Relaxed point defects in CsBa7Zr8O24 (Pm-3m)

Each is one defect in a periodic cell, named by the atoms that it adds and removes. Nearby atoms may have rearranged, and its site needn't be the most stable one. Unless it was free, the lattice is the bulk crystal's, which may come from another functional.

One O vacancy (Ba14Cs2O47Zr16), relaxed in r2SCAN:
79
Lattice="8.428 8.428 0 8.428 0 8.428 -16.8561 -16.8561 -16.8561" pbc="T T T"
O -10.744 -12.706 -14.742
O -10.744 -14.742 -12.706
O -6.112 -6.314 -12.706
Ba -8.381 -12.601 -12.601
O -10.528 -10.564 -12.646
O -6.332 -10.539 -12.644
O -10.528 -12.646 -10.564
O -8.431 -10.592 -10.592
O -6.261 -8.427 -10.602
O -6.332 -12.644 -10.539
Zr -10.537 -10.537 -10.537
Zr -6.327 -10.526 -10.526
Zr -6.308 -6.322 -10.538
O -4.214 -6.301 -10.477
Zr -2.12 -6.322 -10.538
Ba -0.06 -4.154 -8.47
O -6.261 -10.602 -8.427
Cs -8.429 -8.432 -8.432
Ba -4.214 -8.432 -8.432
O -2.143 -6.249 -8.43
Ba -4.214 -4.213 -8.433
O -2.17 -2.183 -8.431
O -6.112 -12.706 -6.314
Zr -6.308 -10.538 -6.322
O -4.214 -10.477 -6.301
Zr -2.12 -10.538 -6.322
Zr -6.273 -6.32 -6.32
O -4.214 -6.324 -6.324
Zr -2.155 -6.32 -6.32
Zr 1.926 -6.321 -6.321
O -2.127 -4.216 -6.302
O 0.003 -2.21 -6.276
O -2.143 -8.43 -6.249
O -0.008 -6.238 -6.238
O 2.143 -0.002 -6.249
Ba -0.06 -8.47 -4.154
Ba -4.214 -8.433 -4.213
O -2.127 -6.302 -4.216
Ba -0.047 -4.173 -4.173
Ba 4.214 -4.152 -4.152
O -2.096 -2.111 -4.216
O 2.1 -2.136 -4.218
Ba 0.06 -0.042 -4.154
O 2.127 2.126 -4.216
O -2.17 -8.431 -2.183
O 0.003 -6.276 -2.21
O 0.003 -2.164 -2.164
O 2.17 -0.003 -2.183
O 4.214 2.139 -2.184
O -2.096 -4.216 -2.111
O 2.1 -4.218 -2.136
Zr 2.109 -2.109 -2.109
O 4.214 -2.134 -2.134
Zr 2.123 2.111 -2.106
Zr 6.305 2.111 -2.106
Ba 4.214 -0.066 -0.066
O 2.143 -6.249 -0.002
Ba 0.06 -4.154 -0.042
O 2.17 -2.183 -0.003
Cs 0.001 -0.004 -0.004
O 6.261 6.255 0.001
O 2.336 2.138 0.052
O 6.092 2.138 0.052
O 2.127 -4.216 2.126
O 4.214 -2.184 2.139
Zr 2.123 -2.106 2.111
Zr 6.305 -2.106 2.111
O 2.336 0.052 2.138
O 6.092 0.052 2.138
Zr 6.502 2.107 2.107
O 8.436 2.19 2.19
O 8.425 6.218 2.152
Ba 12.642 4.223 4.223
Ba 12.642 8.361 4.28
O 8.425 2.152 6.218
O 6.261 0.001 6.255
O 12.642 6.293 6.293
Zr 14.755 6.33 6.33
Ba 12.642 4.28 8.361
